Relaxed structures: C2/m Ni3Sn4(001) on P6/mmm NdGa2(0001)

3 cells of Ni3Sn4(001) on 5 of NdGa2(0001), with [010] along [11-20]; the film is strained by +4.7% and +0.7% in the plane and −2.1% along its normal. The learned potential PET-MAD placed the film on the substrate, for up to three pairs of terminations. DFT then relaxed up to 6 Å on each side of the interface, with the rest of the substrate held and the rest of the film rigid, and the same atoms of each slab alone.

The interface (30 Ga, 15 Nd, 27 Ni and 36 Sn atoms), relaxed in r2SCAN+rVV10:
108
Lattice="4.232 0 0 -2.116 18.3251 0 0 0 40.32" pbc="T T F"
Ga 2.119 1.212 7.165
Ga 0.002 2.433 7.165
Ga 0.003 4.877 7.165
Ga 2.118 6.098 7.165
Ga 2.119 8.542 7.165
Ga 0.002 9.763 7.165
Ga 0.003 12.207 7.165
Ga 2.118 13.428 7.165
Ga 2.119 15.872 7.165
Ga 0.002 17.093 7.165
Nd 0.007 -0.002 9.114
Nd 2.123 3.663 9.114
Nd 0.007 7.328 9.114
Nd 2.123 10.993 9.114
Nd 0.007 14.658 9.114
Ga 2.116 1.222 11.341
Ga 0 2.443 11.341
Ga 0 4.887 11.341
Ga 2.116 6.108 11.341
Ga 2.116 8.552 11.341
Ga 0 9.773 11.341
Ga 0 12.217 11.341
Ga 2.116 13.438 11.341
Ga 2.116 15.882 11.341
Ga 0 17.103 11.341
Nd 2.117 3.69 13.408
Nd 0.001 7.339 13.458
Nd 2.117 10.988 13.462
Nd 0.001 14.681 13.472
Nd 2.117 18.301 13.455
Ga 0 2.459 15.456
Ga 2.116 1.218 15.584
Ga 0 4.894 15.585
Ga 2.116 6.113 15.593
Ga 0 9.751 15.566
Ga 0 12.215 15.586
Ga 2.116 15.931 15.639
Ga 2.116 13.462 15.684
Ga 2.115 8.548 15.8
Ga 0 17.128 15.801
Nd 2.117 3.581 17.605
Nd 2.117 11.076 17.712
Nd 0 0.411 17.842
Nd -0.001 7.162 17.844
Nd -0.001 14.569 17.769
Ni 0.001 3.489 19.942
Sn 0.001 10.917 20.029
Sn 2.115 5.315 20.075
Ni 2.119 9.303 20.121
Sn 2.121 16.734 20.137
Ni 0.006 15.401 20.267
Sn 2.118 1.762 20.351
Sn 2.119 13.725 20.389
Sn 0.002 7.861 20.799
Ni 2.117 11.46 21.548
Ni 0.003 17.665 21.466
Ni 0 5.428 21.603
Sn 0 3.002 22.451
Sn 2.115 9.165 22.633
Sn -0.001 15.248 22.649
Sn 0 11.958 23.026
Sn 2.118 18.125 23.011
Ni 2.116 1.455 23.088
Sn 2.115 5.846 23.096
Ni 2.115 13.578 23.168
Ni -0.002 7.531 23.3
Ni 0 1.806 24.821
Ni 2.116 7.914 24.821
Ni 0 14.023 24.821
Sn 2.117 3.514 24.94
Sn 0 9.623 24.94
Sn 2.116 15.731 24.94
Sn 2.116 0.252 25.542
Sn 0 6.36 25.542
Sn 2.116 12.468 25.542
Ni 0.001 4.011 26.477
Ni 2.117 10.119 26.477
Ni 0.001 16.228 26.477
Sn 0 1.665 27.411
Sn 2.116 7.774 27.411
Sn 0 13.882 27.411
Sn 2.117 4.512 28.009
Sn 0.001 10.62 28.009
Sn 2.117 16.729 28.009
Ni 2.116 0.11 28.131
Ni 0 6.218 28.131
Ni 2.116 12.326 28.131
Ni 0 0.49 29.731
Ni 2.116 6.598 29.731
Ni 0 12.707 29.731
Sn 2.115 2.146 29.902
Sn -0.001 8.255 29.902
Sn 2.115 14.363 29.902
Sn -0.001 5.013 30.384
Sn 2.115 11.122 30.384
Sn -0.001 17.23 30.384
Ni -0.001 2.6 31.424
Ni 2.115 8.709 31.424
Ni -0.001 14.817 31.424
Sn -0.007 0.25 32.441
Sn 2.11 6.358 32.441
Sn -0.006 12.466 32.441
Ni -0.006 4.772 32.804
Ni 2.11 10.881 32.804
Ni -0.005 16.989 32.804
Sn 2.113 3.228 32.862
Sn -0.003 9.337 32.862
Sn 2.113 15.445 32.862

The strained slab of C2/m Ni3Sn4(001) alone (27 Ni and 36 Sn atoms), relaxed in r2SCAN+rVV10:
63
Lattice="4.232 0 0 -2.116 18.3251 0 0 0 25.92" pbc="T T F"
Ni 0.027 2.794 6.635
Sn 2.144 4.298 6.585
Ni 2.144 8.903 6.635
Sn 0.028 10.406 6.585
Ni 0.028 15.011 6.635
Sn 2.144 16.515 6.585
Sn 2.143 1.186 6.983
Sn 0.027 7.294 6.983
Sn 2.143 13.402 6.983
Ni 0.028 4.929 8.017
Ni 2.144 11.038 8.017
Ni 0.028 17.146 8.017
Sn 0.027 2.516 9.041
Sn 2.143 8.625 9.041
Sn 0.027 14.733 9.041
Sn 2.144 5.384 9.536
Sn 0.028 11.492 9.536
Sn 2.144 17.601 9.536
Ni 2.143 0.924 9.673
Ni 0.027 7.033 9.673
Ni 2.143 13.141 9.673
Ni 0.028 1.316 11.302
Ni 2.144 7.425 11.302
Ni 0.028 13.533 11.302
Sn 2.144 3.025 11.421
Sn 0.028 9.133 11.421
Sn 2.144 15.242 11.421
Sn 0.028 5.871 12.023
Sn 2.144 11.979 12.023
Sn 0.028 18.087 12.023
Ni 0.029 3.522 12.958
Ni 2.145 9.63 12.958
Ni 0.029 15.738 12.958
Sn 0.028 1.176 13.892
Sn 2.144 7.284 13.892
Sn 0.028 13.393 13.892
Sn 2.145 4.023 14.49
Sn 0.029 10.131 14.49
Sn 2.145 16.24 14.49
Ni 0.028 5.729 14.612
Ni 2.144 11.837 14.612
Ni 0.028 17.945 14.612
Ni 0.028 0 16.212
Ni 2.144 6.109 16.212
Ni 0.028 12.217 16.212
Sn 2.143 1.657 16.382
Sn 0.027 7.765 16.382
Sn 2.143 13.873 16.382
Sn 0.027 4.524 16.865
Sn 2.143 10.632 16.865
Sn 0.027 16.741 16.865
Ni 0.027 2.111 17.905
Ni 2.143 8.219 17.905
Ni 0.027 14.328 17.905
Sn 2.138 5.869 18.922
Sn 0.021 11.977 18.922
Sn 2.137 18.086 18.922
Sn 2.141 2.739 19.343
Ni 0.023 4.283 19.285
Sn 0.025 8.848 19.343
Ni 2.139 10.392 19.285
Sn 2.141 14.956 19.343
Ni 0.022 16.5 19.285

The interface (30 Ga, 15 Nd, 27 Ni and 36 Sn atoms), relaxed in r2SCAN+rVV10:
108
Lattice="4.232 0 0 -2.116 18.3251 0 0 0 40.32" pbc="T T F"
Nd 0.002 0.001 7.229
Nd 2.118 3.666 7.229
Nd 0.002 7.331 7.229
Nd 2.118 10.996 7.229
Nd 0.002 14.661 7.229
Ga 2.119 1.219 9.183
Ga 0.004 2.44 9.208
Ga 0.004 4.884 9.183
Ga 2.12 6.105 9.208
Ga 2.119 8.549 9.183
Ga 0.004 9.77 9.208
Ga 0.004 12.214 9.183
Ga 2.12 13.435 9.208
Ga 2.119 15.879 9.183
Ga 0.004 17.1 9.208
Nd 0.009 0 11.531
Nd 2.124 3.665 11.531
Nd 0.009 7.33 11.531
Nd 2.124 10.995 11.531
Nd 0.008 14.66 11.531
Ga 2.116 1.222 13.749
Ga 0 2.443 13.749
Ga 0 4.887 13.749
Ga 2.116 6.108 13.749
Ga 2.116 8.552 13.749
Ga 0 9.773 13.749
Ga 0 12.217 13.749
Ga 2.116 13.438 13.749
Ga 2.116 15.882 13.749
Ga 0 17.103 13.749
Nd 2.068 3.699 15.879
Nd 0.008 7.349 15.936
Nd 2.12 10.979 15.88
Nd 0.056 14.692 15.893
Nd 2.109 18.278 15.885
Ga 2.079 1.236 17.685
Ga 2.164 13.487 17.714
Ga -0.046 2.417 17.946
Ga 2.111 6.086 17.894
Ga 2.147 8.562 17.891
Ga 0.05 12.238 17.879
Ga -0.008 17.101 17.939
Ga -0.053 4.855 18.038
Ga 0.062 9.805 18.221
Ga 2.129 15.889 18.185
Ni -1.274 17.331 20.115
Sn 2.96 0.677 20.237
Ni 2.974 5.253 20.168
Ni 0.66 11.278 20.166
Sn 0.853 6.853 20.278
Sn -1.403 12.853 20.304
Sn 0.867 3.585 20.636
Sn 2.781 9.673 20.658
Sn 0.779 15.763 20.712
Ni 0.818 1.204 21.689
Ni 0.723 13.428 21.736
Ni 2.957 7.364 21.779
Sn 2.935 4.927 22.643
Sn 0.746 11.033 22.673
Sn -1.332 17.144 22.652
Sn 2.92 1.679 23.232
Ni 0.792 3.328 23.337
Sn 0.818 7.797 23.272
Ni 2.906 9.466 23.348
Sn -1.356 13.899 23.256
Ni 0.786 15.577 23.354
Ni 2.904 3.733 24.959
Ni 0.788 9.842 24.959
Ni -1.328 15.95 24.959
Sn 0.789 5.442 25.078
Sn -1.327 11.551 25.078
Sn 0.789 17.659 25.078
Sn 0.788 2.179 25.68
Sn 2.904 8.288 25.68
Sn 0.788 14.396 25.68
Ni 2.905 5.939 26.615
Ni 0.789 12.047 26.615
Ni -1.327 18.156 26.615
Sn 2.905 3.593 27.549
Sn 0.789 9.701 27.549
Sn -1.327 15.81 27.549
Sn 2.905 0.332 28.147
Sn 0.789 6.44 28.147
Sn -1.327 12.548 28.147
Ni 0.788 2.038 28.269
Ni 2.904 8.146 28.269
Ni 0.788 14.254 28.269
Ni 2.905 2.418 29.869
Ni 0.789 8.526 29.869
Ni -1.327 14.634 29.869
Sn 0.787 4.074 30.039
Sn 2.904 10.182 30.039
Sn 0.788 16.291 30.039
Sn 0.787 0.833 30.521
Sn 2.903 6.941 30.521
Sn 0.787 13.049 30.521
Ni 2.903 4.528 31.562
Ni 0.787 10.636 31.562
Ni -1.329 16.745 31.562
Sn 2.898 2.178 32.579
Sn 0.782 8.286 32.579
Sn -1.334 14.394 32.579
Ni 0.783 0.592 32.942
Ni 2.899 6.7 32.942
Ni 0.783 12.809 32.942
Sn 0.786 5.156 32.999
Sn 2.902 11.265 32.999
Sn 0.786 17.373 32.999
